Relaxed point defects in La2C3N6 (C2/m)

Each is one defect in a periodic cell, named by the atoms that it adds and removes. Nearby atoms may have rearranged, and its site needn't be the most stable one. Unless it was free, the lattice is the bulk crystal's, which may come from another functional.

One N vacancy (C15La10N29, charge -3), loosely relaxed in r2SCAN:
54
Lattice="7.579 -6.1268 -0.0077 -0.6179 -8.169 5.333 -6.9611 -6.1268 -5.3253" pbc="T T T"
C 0.885 -12.26 -4.892
C -4.412 -8.269 -4.88
N -1.82 -10.055 -4.632
N -4.225 -8.256 -3.649
La -1.558 -12.237 -3.304
La -1.684 -8.149 -2.951
La 2.242 -12.243 -2.664
La -5.264 -10.179 -2.324
La 2.288 -8.206 -2.249
N -2.705 -14.265 -1.736
N -2.588 -10.25 -1.739
N 4.878 -8.271 -1.749
N -2.658 -6.084 -1.727
N -0.001 -12.32 -1.396
N 0.006 -4.181 -1.279
N -0.049 -16.231 -1.228
N -0.01 -8.114 -1.056
N 2.536 -14.272 -0.785
N 2.415 -10.254 -0.758
N -5.156 -12.046 -0.74
N 2.547 -6.137 -0.745
C -2.594 -14.289 -0.503
C -2.476 -10.207 -0.499
C 5.029 -8.26 -0.519
C -2.581 -6.121 -0.485
C 0.003 -12.314 -0.168
C -0.003 -4.185 -0.051
C -0.024 -16.208 0.001
C 0.014 -8.111 0.177
C 2.605 -14.32 0.431
C -5.069 -12.17 0.474
C 2.494 -10.223 0.459
C 2.595 -6.131 0.48
N -2.536 -14.314 0.72
N -2.394 -10.157 0.716
N 5.114 -8.269 0.694
N -2.52 -6.167 0.734
N -0.001 -12.307 1.067
N -0.002 -16.2 1.229
N -0.012 -4.184 1.178
N 0.037 -8.107 1.408
N 2.694 -14.357 1.676
N -4.853 -12.137 1.699
N 2.607 -10.201 1.701
N 2.693 -6.122 1.713
La -2.293 -12.244 2.205
La 5.224 -10.213 2.26
La -2.251 -8.185 2.52
La 1.708 -12.3 2.901
La 1.52 -8.176 3.434
N 4.275 -12.2 3.583
N 1.84 -10.433 4.566
N -0.886 -8.19 4.622
C 4.424 -12.161 4.817

One N vacancy (C15La10N29, charge +1), loosely relaxed in r2SCAN:
54
Lattice="7.579 -6.1268 -0.0077 -0.6179 -8.169 5.333 -6.9611 -6.1268 -5.3253" pbc="T T T"
C 0.579 -12.249 -4.968
C -4.404 -8.171 -4.867
N -1.877 -10.199 -4.608
N -4.33 -8.138 -3.627
La -1.769 -12.239 -3.105
La -1.692 -8.162 -3.023
La 2.386 -12.252 -2.298
La -5.278 -10.193 -2.291
La 2.31 -8.173 -2.261
N -2.658 -14.28 -1.748
N -2.677 -10.224 -1.748
N 4.953 -8.169 -1.748
N -2.659 -6.106 -1.739
N 0.031 -12.248 -1.388
N 0.003 -4.072 -1.29
N -0.004 -16.346 -1.208
N -0.014 -8.17 -1.128
N 2.505 -14.271 -0.742
N -5.077 -12.24 -0.736
N 2.515 -10.233 -0.727
N 2.489 -6.103 -0.73
C -2.55 -14.302 -0.507
C -2.57 -10.21 -0.51
C 5.042 -8.176 -0.51
C -2.552 -6.125 -0.498
C 0.022 -12.254 -0.15
C 0.002 -4.07 -0.059
C 0.002 -16.352 0.021
C -0.014 -8.177 0.098
C 2.564 -14.298 0.473
C -5.031 -12.252 0.48
C 2.572 -10.213 0.49
C 2.54 -6.126 0.485
N -2.49 -14.324 0.707
N -2.505 -10.196 0.706
N 5.098 -8.174 0.707
N -2.491 -6.147 0.716
N 0.02 -12.261 1.076
N 0.002 -4.068 1.169
N 0.005 -16.358 1.252
N -0.02 -8.183 1.335
N 2.668 -14.319 1.713
N -4.95 -12.272 1.721
N 2.673 -10.194 1.728
N 2.639 -6.148 1.727
La -2.284 -12.239 2.227
La 5.276 -10.225 2.26
La -2.363 -8.165 2.284
La 1.694 -12.258 2.982
La 1.737 -8.186 3.093
N 4.327 -12.274 3.595
N -0.65 -8.169 4.52
N 1.895 -10.237 4.575
C 4.411 -12.252 4.833

One N vacancy (C15La10N29, charge -1), loosely relaxed in r2SCAN:
54
Lattice="7.579 -6.1268 -0.0077 -0.6179 -8.169 5.333 -6.9611 -6.1268 -5.3253" pbc="T T T"
C -6.664 -6.123 -4.967
C -4.384 -8.246 -4.882
N -1.845 -10.128 -4.61
N -4.273 -8.226 -3.642
La -1.717 -12.256 -3.214
La -1.692 -8.158 -2.975
La 2.303 -12.247 -2.587
La -5.267 -10.202 -2.305
La 2.289 -8.181 -2.216
N -2.692 -14.262 -1.726
N -2.632 -10.243 -1.749
N 4.932 -8.228 -1.745
N -2.691 -6.085 -1.743
N 0.007 -12.307 -1.432
N 0.015 -4.113 -1.303
N -0.029 -16.32 -1.2
N -0.026 -8.131 -1.066
N 2.512 -14.254 -0.777
N -5.055 -12.093 -0.729
N 2.442 -10.258 -0.745
N 2.532 -6.105 -0.735
C -2.576 -14.295 -0.492
C -2.512 -10.208 -0.509
C 5.044 -8.222 -0.51
C -2.596 -6.113 -0.5
C 0.014 -12.302 -0.198
C 0 -4.102 -0.071
C -0.016 -16.318 0.029
C -0.008 -8.126 0.165
C 2.589 -14.305 0.437
C -5.023 -12.166 0.486
C 2.517 -10.22 0.472
C 2.559 -6.129 0.488
N -2.514 -14.33 0.728
N -2.428 -10.166 0.704
N 5.108 -8.233 0.705
N -2.518 -6.147 0.715
N 0.011 -12.297 1.03
N -0.015 -4.085 1.157
N -0.008 -16.319 1.26
N 0.014 -8.123 1.398
N 2.69 -14.351 1.681
N -4.916 -12.162 1.725
N 2.633 -10.188 1.713
N 2.641 -6.15 1.726
La -2.296 -12.246 2.206
La 5.226 -10.218 2.269
La -2.286 -8.176 2.436
La 1.714 -12.281 2.932
La 1.585 -8.166 3.352
N 4.304 -12.229 3.597
N 1.914 -10.392 4.562
N -0.871 -8.177 4.59
C 4.421 -12.21 4.834

One La vacancy (C15La9N30, charge -3), loosely relaxed in r2SCAN:
54
Lattice="7.579 -6.1268 -0.0077 -0.6179 -8.169 5.333 -6.9611 -6.1268 -5.3253" pbc="T T T"
C -4.38 -8.278 -4.874
N -1.824 -10.212 -4.625
N 0.447 -12.299 -4.25
N -4.2 -8.458 -3.675
La -1.64 -12.265 -3.054
La -1.774 -8.146 -3.045
La -5.28 -10.197 -2.267
La 2.304 -8.202 -2.32
N -2.683 -14.333 -1.749
N -2.646 -10.215 -1.74
N 4.954 -8.116 -1.742
N -2.366 -6.091 -1.719
N -0.029 -8.224 -1.27
N -0.078 -16.366 -1.235
N -0.018 -3.969 -1.198
N -0.354 -12.327 -1.074
N -5.106 -12.286 -0.794
N 2.427 -6.128 -0.712
N 2.535 -14.646 -0.57
N 2.553 -9.907 -0.631
C -2.579 -14.307 -0.514
C -2.466 -10.198 -0.513
C 5.024 -8.16 -0.506
C -2.448 -6.1 -0.496
C -0.069 -16.334 -0.009
C 0.009 -8.174 -0.046
C -0.031 -4.032 0.023
C -0.13 -12.326 0.109
C -4.948 -12.109 0.408
C 2.54 -6.131 0.499
C 2.588 -14.442 0.612
C 2.575 -10.091 0.555
N -2.519 -14.288 0.7
N -2.32 -10.173 0.694
N 5.052 -8.21 0.71
N -2.529 -6.112 0.728
N -0.068 -16.303 1.217
N 0.042 -8.121 1.178
N 0.029 -12.322 1.344
N -0.044 -4.099 1.25
N -4.745 -11.907 1.6
N 2.688 -6.128 1.73
N 2.686 -14.264 1.85
N 2.645 -10.248 1.799
La -2.295 -8.145 2.229
La -2.326 -12.244 2.275
La 5.213 -10.235 2.254
La 1.672 -8.178 3.05
La 1.706 -12.232 3.056
N 4.31 -12.26 3.586
N -0.619 -8.146 3.967
N 1.834 -10.165 4.576
C 4.437 -12.258 4.824
C -0.705 -8.181 5.213

One C vacancy (C14La10N30, charge -3, atomic moments summing to 0.7 μB), loosely relaxed in r2SCAN:
54
Lattice="7.579 -6.1268 -0.0077 -0.6179 -8.169 5.333 -6.9611 -6.1268 -5.3253" pbc="T T T"
C -4.441 -8.207 -4.826
N -1.857 -10.225 -4.569
N 0.733 -12.234 -4.086
N -4.356 -8.26 -3.595
La -1.614 -12.228 -3.064
La -1.796 -8.009 -2.961
La -5.268 -10.231 -2.252
La 2.281 -8.163 -2.283
La 2.605 -12.251 -2.162
N -2.725 -6.114 -2.134
N -2.687 -14.243 -1.855
N -2.683 -10.242 -1.749
N 4.844 -8.192 -1.749
N -0.023 -16.403 -1.239
N -0.014 -12.266 -1.204
N 0.011 -8.15 -1.215
N 0.067 -4.058 -1.24
N 2.449 -14.395 -0.684
N -5.083 -12.251 -0.707
N 2.448 -10.121 -0.678
N 2.471 -6.111 -0.706
C -2.488 -14.273 -0.627
C -2.574 -10.238 -0.508
C 5.012 -8.152 -0.525
C -0.012 -16.354 -0.01
C -7.52 -14.259 0.029
C 0.009 -12.284 0.02
C 0.042 -8.172 0.01
C 0.07 -4.077 -0.016
C 2.503 -14.365 0.529
C -5.053 -12.21 0.511
C 2.5 -10.144 0.535
C 2.549 -6.12 0.508
N -2.336 -14.302 0.573
N -2.503 -10.236 0.704
N 5.149 -8.118 0.688
N 5.003 -12.29 1.054
N 0.009 -16.303 1.215
N 0.043 -12.302 1.248
N 0.081 -8.2 1.235
N 0.078 -4.09 1.21
N -4.98 -12.17 1.741
N 2.665 -6.128 1.743
N 2.59 -14.34 1.765
N 2.587 -10.161 1.771
La 5.252 -10.309 2.154
La -2.323 -8.116 2.201
La -2.393 -12.416 2.365
La 1.735 -12.242 3.021
La 1.693 -8.158 3.091
N 4.222 -12.239 3.649
N -0.61 -8.118 4.122
N 1.856 -10.194 4.615
C 4.375 -12.253 4.879

One interstitial N atom (C15La10N31, charge +1), loosely relaxed in r2SCAN:
56
Lattice="7.579 -6.1268 -0.0077 -0.6179 -8.169 5.333 -6.9611 -6.1268 -5.3253" pbc="T T T"
C -4.48 -8.105 -4.868
N -2.115 -10.182 -4.702
N 0.629 -11.423 -4.117
N -4.364 -8.095 -3.629
N 0.452 -10.191 -3.381
La -1.725 -12.153 -3.049
La -1.709 -8.248 -3.038
La 2.344 -12.17 -2.276
La -5.244 -10.189 -2.322
La 2.357 -8.273 -2.257
N 4.998 -8.163 -1.751
N -2.664 -6.158 -1.782
N -2.619 -14.304 -1.75
N -2.717 -10.185 -1.743
N 0.004 -12.365 -1.278
N -0.046 -16.572 -1.183
N 0.019 -8.04 -1.241
N 0.02 -4.13 -1.228
N 2.439 -14.303 -0.762
N -5.01 -12.232 -0.749
N 2.595 -10.223 -0.702
N 2.543 -6.178 -0.745
C -2.44 -14.364 -0.52
C -2.556 -10.211 -0.508
C 5.137 -8.107 -0.519
C -2.575 -6.14 -0.545
C 0.041 -12.326 -0.051
C -0.061 -19.797 -0.038
C -0.046 -16.92 -0.036
C 0.009 -8.087 -0.014
C 0.011 -4.111 -0.002
C 2.499 -14.35 0.454
C -4.882 -12.254 0.463
C 2.602 -10.203 0.514
C 2.59 -6.155 0.469
N -2.289 -14.423 0.689
N -2.434 -10.24 0.698
N 5.241 -8.057 0.697
N -2.541 -6.121 0.673
N 0.029 -17.126 1.217
N 0.075 -12.28 1.178
N -0.004 -8.142 1.218
N -0.001 -4.089 1.228
N 2.599 -14.394 1.694
N -4.741 -12.276 1.695
N 2.681 -6.128 1.712
N 2.667 -10.182 1.75
La 5.242 -10.192 2.188
La -2.359 -8.162 2.182
La -2.241 -12.301 2.251
La 1.705 -12.28 3.045
La 1.725 -8.139 3.018
N 4.289 -12.242 3.498
N -0.68 -7.9 4.151
N 1.773 -10.157 4.575
C 4.271 -12.231 4.741

One interstitial N atom (C15La10N31, charge +3), loosely relaxed in r2SCAN:
56
Lattice="7.579 -6.1268 -0.0077 -0.6179 -8.169 5.333 -6.9611 -6.1268 -5.3253" pbc="T T T"
C -4.35 -8.176 -4.815
N -1.706 -10.303 -4.644
N 0.803 -12.485 -4.161
N -4.277 -8.185 -3.58
La -1.677 -8.156 -3.095
La -1.692 -12.26 -3.03
La 2.211 -8.153 -2.286
La -5.165 -10.242 -2.163
La 2.438 -12.248 -2.128
N -2.649 -14.29 -1.798
N -2.607 -10.249 -1.804
N 4.749 -8.149 -1.788
N -2.545 -6.024 -1.758
N 0.037 -16.334 -1.292
N 0.033 -12.277 -1.22
N -0.071 -8.17 -1.204
N -0.13 -3.189 -1.226
N 2.605 -14.318 -0.717
N -5.23 -12.391 -0.743
N 2.487 -10.161 -0.71
N 2.294 -6.003 -0.739
C -2.568 -14.293 -0.554
C -2.558 -10.225 -0.567
C 4.9 -8.168 -0.559
C -2.446 -6.043 -0.521
C 0.014 -16.309 -0.061
C 0.013 -12.295 0.012
C -0.029 -8.143 0.022
C 0.028 -3.398 0.065
C 0.043 -0.687 0.099
C 2.59 -14.3 0.499
C -5.15 -12.354 0.476
C 2.59 -10.195 0.497
C 2.482 -6.047 0.464
N -2.591 -10.206 0.648
N 5.132 -8.186 0.639
N -2.533 -14.297 0.659
N -2.402 -6.067 0.698
N 0.175 -3.876 1.128
N -0.002 -16.288 1.164
N -0.009 -12.307 1.245
N 0.005 -8.119 1.255
N 2.657 -14.278 1.737
N -5.022 -12.31 1.709
N 2.734 -10.226 1.736
N 2.687 -6.094 1.692
La -2.432 -12.241 2.091
La -2.38 -8.177 2.11
La 5.258 -10.236 2.309
La 1.809 -8.172 2.944
La 1.807 -12.258 2.984
N -0.887 -10.188 3.532
N 4.372 -12.326 3.565
N -0.732 -9.036 4.137
N 1.877 -10.209 4.625
C 4.517 -12.337 4.805

One interstitial N atom (C15La10N31, charge -1), loosely relaxed in r2SCAN:
56
Lattice="7.579 -6.1268 -0.0077 -0.6179 -8.169 5.333 -6.9611 -6.1268 -5.3253" pbc="T T T"
C -4.431 -8.169 -4.773
N -1.948 -10.193 -4.626
N 0.624 -12.081 -4.059
N -4.324 -8.152 -3.536
La -1.723 -12.266 -3.082
La -1.733 -8.14 -3.082
La 2.333 -12.211 -2.277
La 2.329 -8.145 -2.276
La -5.252 -10.224 -2.239
N -2.659 -10.21 -1.809
N -2.678 -14.334 -1.749
N 4.893 -8.162 -1.715
N -2.597 -6.096 -1.727
N -0.02 -12.325 -1.288
N 0 -16.287 -1.199
N -0.051 -8.399 -1.21
N -0.037 -4.111 -1.191
N 2.522 -14.267 -0.702
N -5.01 -12.224 -0.682
N 2.512 -10.191 -0.742
N 2.389 -6.104 -0.738
C -2.639 -10.209 -0.565
C -2.599 -14.303 -0.511
C 5.045 -8.178 -0.483
C -2.432 -6.147 -0.495
C -0.004 -12.468 -0.066
C -0.003 -16.292 0.027
C -0.063 -8.7 -0.029
C 0.006 -4.097 0.032
C -0.022 -20.024 0.058
C 2.586 -14.277 0.517
C -4.968 -12.218 0.532
C 2.629 -10.213 0.472
C 2.464 -6.141 0.48
N -2.656 -10.207 0.646
N -2.562 -14.277 0.708
N 5.158 -8.192 0.728
N -2.303 -6.197 0.717
N 0.018 -12.591 1.15
N 0.031 -8.813 1.212
N -0.007 -16.303 1.256
N 0.042 -4.079 1.261
N 2.778 -10.235 1.7
N 2.579 -6.178 1.717
N 2.683 -14.282 1.753
N -4.881 -12.211 1.773
La -2.233 -12.143 2.233
La 5.286 -10.243 2.285
N -0.225 -9.706 2.279
La -2.234 -8.241 2.345
La 1.612 -12.149 2.99
La 1.587 -8.249 3.104
N 4.208 -12.21 3.58
N -0.675 -7.569 4.189
N 1.846 -10.225 4.674
C 4.317 -12.22 4.814

One interstitial N atom (C15La10N31, charge -3), loosely relaxed in r2SCAN:
56
Lattice="7.579 -6.1268 -0.0077 -0.6179 -8.169 5.333 -6.9611 -6.1268 -5.3253" pbc="T T T"
C -4.416 -8.163 -4.827
N -1.986 -10.24 -4.612
N 0.535 -12.278 -4.132
N -4.319 -8.176 -3.59
La -1.753 -12.26 -3.073
La -1.793 -8.179 -2.983
La 2.37 -8.095 -2.602
La 2.289 -12.296 -2.171
La -5.266 -10.089 -1.891
N -2.685 -14.306 -1.761
N 4.932 -8.186 -1.796
N -2.615 -10.246 -1.671
N -2.6 -6.075 -1.74
N -0.03 -8.095 -1.27
N -0.156 -16.331 -1.197
N -0.132 -12.274 -1.212
N -0.004 -4.07 -1.175
N 2.471 -10.117 -0.762
N 2.582 -13.936 -0.671
N -5.109 -12.486 -0.695
N 2.491 -6.137 -0.692
C 5 -8.17 -0.56
C -2.568 -14.313 -0.522
C -2.354 -10.266 -0.455
C -2.465 -6.056 -0.509
C -0.209 -16.408 0.024
C -0.045 -12.352 0.009
C -0.002 -8.09 -0.047
C 7.491 -6.153 -0.035
C 0.016 -4.018 0.059
C 2.545 -10.167 0.448
N 2.412 -15.968 0.463
C 2.581 -14.641 0.486
C -4.978 -12.448 0.516
C 2.54 -6.136 0.524
N -2.487 -14.32 0.689
N -2.129 -10.28 0.735
N 5.043 -8.156 0.658
N -2.346 -6.03 0.699
N -0.292 -16.487 1.243
N 0.011 -12.41 1.233
N 0.003 -8.094 1.183
N 0.019 -3.971 1.284
N -4.82 -12.413 1.742
N 2.659 -10.208 1.692
N 2.769 -14.053 1.753
N 2.642 -6.135 1.765
La 5.268 -10.182 2.235
La -2.429 -8.138 2.179
La -2.27 -12.272 2.297
La 1.75 -12.322 3.006
La 1.629 -8.191 3
N 4.333 -12.201 3.592
N -0.717 -8.197 4.075
N 1.875 -10.188 4.615
C 4.37 -12.24 4.831

One interstitial N atom (C15La10N31, charge -2, atomic moments summing to 0.7 μB), loosely relaxed in r2SCAN:
56
Lattice="7.579 -6.1268 -0.0077 -0.6179 -8.169 5.333 -6.9611 -6.1268 -5.3253" pbc="T T T"
C -4.419 -8.178 -4.821
N -1.977 -10.235 -4.602
N 0.549 -12.264 -4.108
N -4.331 -8.18 -3.581
La -1.756 -12.246 -3.064
La -1.789 -8.177 -3.013
La 2.341 -8.101 -2.524
La 2.259 -12.266 -2.21
La -5.251 -10.153 -2.058
N -2.667 -14.316 -1.756
N 4.927 -8.196 -1.775
N -2.653 -10.211 -1.672
N -2.663 -6.11 -1.731
N -0.013 -8.094 -1.271
N -0.093 -16.365 -1.221
N -0.135 -12.214 -1.208
N 0.008 -4.1 -1.194
N 2.465 -10.111 -0.764
N -5.081 -12.455 -0.717
N 2.497 -6.149 -0.704
N 2.388 -13.952 -0.636
C -2.561 -14.314 -0.516
C 5.004 -8.174 -0.539
C -2.495 -6.086 -0.501
C -2.429 -10.24 -0.449
C -0.167 -16.415 0.002
C -0.051 -12.301 0.013
C 0.012 -8.104 -0.046
C 7.528 -6.152 -0.011
C 0.029 -4.049 0.037
N 2.395 -15.935 0.42
C 2.549 -10.171 0.446
C 2.569 -14.604 0.512
C -4.982 -12.409 0.496
C 2.541 -6.136 0.512
N -2.493 -14.314 0.697
N -2.239 -10.263 0.749
N 5.053 -8.153 0.679
N -2.35 -6.06 0.704
N -0.247 -16.46 1.223
N 0.007 -12.371 1.237
N 0.022 -8.122 1.183
N 0.037 -4.003 1.264
N -4.851 -12.36 1.728
N 2.672 -10.224 1.687
N 2.837 -14.114 1.769
N 2.636 -6.123 1.754
La 5.277 -10.198 2.239
La -2.362 -8.128 2.242
La -2.283 -12.282 2.306
La 1.769 -12.311 3.006
La 1.676 -8.207 3.014
N 4.342 -12.199 3.601
N -0.658 -8.208 4.1
N 1.881 -10.213 4.621
C 4.378 -12.236 4.841

One interstitial La atom (C15La11N30, charge +3), loosely relaxed in r2SCAN:
56
Lattice="7.579 -6.1268 -0.0077 -0.6179 -8.169 5.333 -6.9611 -6.1268 -5.3253" pbc="T T T"
C -4.344 -8.155 -4.831
N -1.783 -10.199 -4.549
N 0.627 -12.54 -4.098
N -4.258 -8.116 -3.588
La -1.771 -12.335 -2.913
La -1.776 -8.045 -2.923
La -5.171 -10.129 -2.396
La 2.354 -8.074 -2.153
La 2.335 -12.305 -2.143
N -2.657 -10.198 -1.75
N -2.684 -14.353 -1.719
N 4.91 -8.168 -1.747
N -2.682 -6.06 -1.697
N 0.007 -16.071 -1.214
N -0.001 -12.242 -1.21
N 0.01 -8.161 -1.222
N 0.018 -4.079 -1.23
N -5.122 -12.268 -0.762
N 2.565 -14.341 -0.695
N 2.493 -10.191 -0.736
N 2.554 -6.048 -0.687
C -2.603 -14.308 -0.476
C -2.579 -10.238 -0.511
C 4.992 -8.149 -0.508
C -2.553 -6.1 -0.459
La 0.024 -18.38 0.042
C 0.01 -15.843 -0.002
C -0.006 -12.236 0.021
C 0.006 -8.173 0.006
C 0.019 -4.095 -0.005
C 0.003 -0.494 0.019
C 2.602 -14.314 0.522
C -4.975 -12.259 0.462
C 2.571 -10.236 0.475
C 2.593 -6.096 0.528
N -2.554 -14.26 0.736
N -2.547 -10.284 0.704
N 5.027 -8.127 0.709
N -2.475 -6.147 0.752
N 0.013 -16.033 1.218
N -0.006 -12.246 1.247
N 0.003 -8.183 1.235
N 0.015 -4.095 1.226
N -5.109 -12.247 1.687
N 2.7 -10.273 1.714
N 2.685 -14.289 1.76
N 2.676 -6.139 1.767
La 5.261 -10.162 2.153
La -2.333 -8.266 2.18
La -2.284 -12.234 2.31
La 1.776 -8.285 2.945
La 1.677 -12.254 3.04
N 4.475 -12.257 3.659
N -0.618 -8.451 4.137
N 1.944 -10.237 4.615
C 4.392 -12.248 4.885

One interstitial La atom (C15La11N30, charge +2, atomic moments summing to 0.4 μB), loosely relaxed in r2SCAN:
56
Lattice="7.579 -6.1268 -0.0077 -0.6179 -8.169 5.333 -6.9611 -6.1268 -5.3253" pbc="T T T"
C -4.344 -8.16 -4.827
N -1.873 -10.2 -4.538
N 0.605 -12.562 -4.092
N -4.27 -8.122 -3.585
La -1.753 -12.308 -2.926
La -1.757 -8.072 -2.949
La -5.185 -10.149 -2.375
La 2.313 -12.296 -2.171
La 2.331 -8.097 -2.192
N -2.676 -14.343 -1.723
N -2.651 -10.198 -1.734
N 4.892 -8.177 -1.749
N -2.692 -6.068 -1.701
N 0.03 -16.029 -1.222
N -0.007 -12.279 -1.192
N 0.003 -8.103 -1.216
N 0.019 -4.073 -1.244
N -5.064 -12.263 -0.771
N 2.576 -14.326 -0.696
N 2.475 -10.196 -0.729
N 2.55 -6.066 -0.704
C -2.602 -14.304 -0.481
C -2.571 -10.233 -0.496
C 4.976 -8.159 -0.509
C -2.555 -6.102 -0.464
La 0.018 -18.375 0.009
C 0.011 -15.826 -0.003
C -0.006 -12.266 0.036
C 0.008 -8.166 0.01
C 0.023 -4.07 -0.017
C 0.004 -0.509 0.022
C 2.616 -14.304 0.521
C -4.963 -12.257 0.459
C 2.569 -10.234 0.482
C 2.587 -6.103 0.512
N -2.565 -14.265 0.733
N -2.536 -10.27 0.72
N 5.018 -8.137 0.707
N -2.463 -6.141 0.747
N -0.008 -16.009 1.22
N 0.012 -8.229 1.236
N 0.025 -4.059 1.211
N -0.004 -12.261 1.262
N -5.105 -12.249 1.684
N 2.707 -10.266 1.719
N 2.699 -14.286 1.76
N 2.668 -6.137 1.75
La 5.287 -10.169 2.184
La -2.306 -8.24 2.22
La -2.3 -12.25 2.316
La 1.696 -12.253 3.043
La 1.759 -8.269 2.966
N 4.498 -12.255 3.665
N -0.594 -8.492 4.133
N 1.961 -10.24 4.617
C 4.364 -12.248 4.891

One interstitial C atom (C16La10N30, charge +3, atomic moments summing to 0.7 μB), loosely relaxed in r2SCAN:
56
Lattice="7.579 -6.1268 -0.0077 -0.6179 -8.169 5.333 -6.9611 -6.1268 -5.3253" pbc="T T T"
C -6.923 -6.122 -5.307
C -4.443 -8.192 -4.811
N -1.862 -10.292 -4.588
N 0.668 -12.276 -4.086
N -4.377 -8.236 -3.566
La -1.661 -12.335 -3.136
La -1.823 -8.289 -3.083
La -5.375 -10.2 -2.263
La 2.278 -12.316 -2.204
La 2.016 -7.976 -2.132
N -2.676 -14.281 -1.797
N -2.721 -6.173 -1.759
N -2.669 -10.379 -1.502
N -0.057 -12.357 -1.263
N -0.042 -16.301 -1.183
N -0.257 -8.044 -1.214
N 0.217 -4.217 -1.191
C 4.965 -8.396 -0.882
N 2.393 -10.138 -0.81
N 2.507 -14.339 -0.677
N 2.618 -6.058 -0.65
C -2.591 -14.364 -0.562
N -5.197 -12.293 -0.568
C -2.6 -6.116 -0.521
C -2.719 -10.391 -0.304
C -0.065 -16.27 0.043
C 0.085 -12.378 -0.046
C -0.137 -8.086 0.008
C 0.088 -4.131 0.026
N 5.002 -8.318 0.308
C 2.513 -10.149 0.407
C 2.591 -14.327 0.542
C -4.917 -11.935 0.525
C 2.614 -6.079 0.569
N -2.568 -14.444 0.654
N -2.52 -6.061 0.69
N -2.651 -10.319 0.961
N 0.244 -12.396 1.174
N -0.011 -8.131 1.226
N -0.043 -4.044 1.24
N -0.099 -16.246 1.275
N 2.679 -10.148 1.639
N -4.636 -11.574 1.73
N 2.726 -14.32 1.777
N 2.675 -6.104 1.811
C -3.469 -10.838 1.964
La -1.847 -12.763 2.311
La 5.25 -10.178 2.253
La -2.229 -7.968 2.313
La 1.679 -8.208 3.033
La 1.879 -12.202 3.056
N -3.189 -10.262 3.194
N 4.404 -12.158 3.621
N -0.6 -8.135 4.124
N 1.896 -10.187 4.633
C 4.47 -12.242 4.859

N in place of one La atom (C15La9N31, charge -6), loosely relaxed in r2SCAN:
55
Lattice="7.579 -6.1268 -0.0077 -0.6179 -8.169 5.333 -6.9611 -6.1268 -5.3253" pbc="T T T"
C -4.426 -8.235 -4.898
N -1.875 -10.139 -4.628
N 0.611 -11.862 -4.183
N -4.197 -8.408 -3.702
La -1.546 -12.368 -3.007
La -1.765 -8.13 -2.981
La 2.391 -8.155 -2.329
La -5.385 -9.959 -2.214
N -0.119 -14.217 -1.977
N -2.942 -14.316 -1.674
N -2.55 -10.207 -1.696
N -2.262 -6.002 -1.72
N 0.048 -3.954 -1.269
N 0.049 -8.143 -1.242
N 0.016 -16.98 -1.095
N -0.514 -13.145 -1.141
N -5.009 -12.174 -0.836
N 2.574 -9.876 -0.668
N 2.508 -6.08 -0.742
N -4.728 -8.279 -0.618
C 5.107 -8.099 -0.588
C -2.771 -14.358 -0.454
C -2.336 -10.084 -0.483
C -2.378 -5.954 -0.497
C -0.017 -20.169 -0.046
C 0.054 -8.018 -0.028
C 0.056 -4.034 -0.049
C -0.011 -16.708 0.091
C -0.47 -12.599 0.068
C -4.825 -11.988 0.359
C 2.594 -9.991 0.533
C 2.595 -6.071 0.478
C 2.795 -14.347 0.573
N 5.123 -8.147 0.63
N -2.171 -9.904 0.71
N -2.498 -5.921 0.726
N -2.645 -14.436 0.752
N 0.266 -12.7 1.177
N 0.055 -7.902 1.192
N 0.071 -4.112 1.177
N -0.04 -16.413 1.29
N -4.604 -11.774 1.545
N 2.706 -6.062 1.708
N 2.812 -14.297 1.821
N 2.636 -10.086 1.776
La -2.043 -12.193 2.017
La -2.266 -7.941 2.272
La 5.456 -9.89 2.446
La 1.694 -12.229 2.895
La 1.632 -8.076 3.068
N 4.443 -16.216 3.514
N 4.268 -12.117 3.582
N -0.643 -8.056 4.042
N 1.725 -10.122 4.565
C 4.377 -12.153 4.822

N in place of one La atom (C15La9N31, charge -1, atomic moments summing to 0.7 μB), loosely relaxed in r2SCAN:
55
Lattice="7.579 -6.1268 -0.0077 -0.6179 -8.169 5.333 -6.9611 -6.1268 -5.3253" pbc="T T T"
C 0.635 -12.489 -4.979
C -4.285 -8.313 -4.928
N -1.776 -10.22 -4.612
N 0.53 -12.217 -3.74
N -4.144 -8.439 -3.719
La -1.963 -12.182 -3.069
La -1.769 -8.115 -2.969
N 0.744 -13.044 -2.643
La -5.397 -10.063 -2.327
La 2.272 -8.193 -2.291
N -2.687 -14.228 -1.732
N -2.684 -10.215 -1.688
N 4.934 -8.149 -1.727
N -2.347 -6.05 -1.661
N 0.185 -12.303 -1.608
N 0.067 -3.908 -1.4
N -0.142 -16.266 -1.226
N -0.043 -8.222 -1.102
N -5.208 -12.198 -0.833
N 2.581 -9.971 -0.66
N 2.419 -6.06 -0.749
N 2.577 -14.574 -0.596
C -2.594 -14.262 -0.493
C -2.47 -10.199 -0.465
C 5 -8.109 -0.493
C 0.275 -12.541 -0.355
C -2.452 -6.106 -0.439
C -0.012 -3.954 -0.17
C -0.117 -16.258 0.004
C -0.021 -8.179 0.119
C -5.015 -12.044 0.371
C 2.59 -10.075 0.535
C 2.451 -6.072 0.464
C 2.639 -14.445 0.595
N -2.543 -14.289 0.719
N -2.274 -10.182 0.735
N 5.037 -8.064 0.725
N 0.182 -12.519 0.836
N -2.555 -6.163 0.784
N -0.091 -4.002 1.053
N -0.101 -16.249 1.232
N -0.012 -8.141 1.355
N -4.786 -11.879 1.565
N 2.535 -6.08 1.706
N 2.724 -14.309 1.841
N 2.646 -10.172 1.791
La 5.215 -10.162 2.206
La -2.402 -12.257 2.255
La -2.336 -8.167 2.327
La 1.776 -12.246 2.95
La 1.676 -8.17 3.147
N 4.35 -12.25 3.598
N 1.954 -10.236 4.514
N -0.611 -8.388 4.488
C 4.471 -12.25 4.836
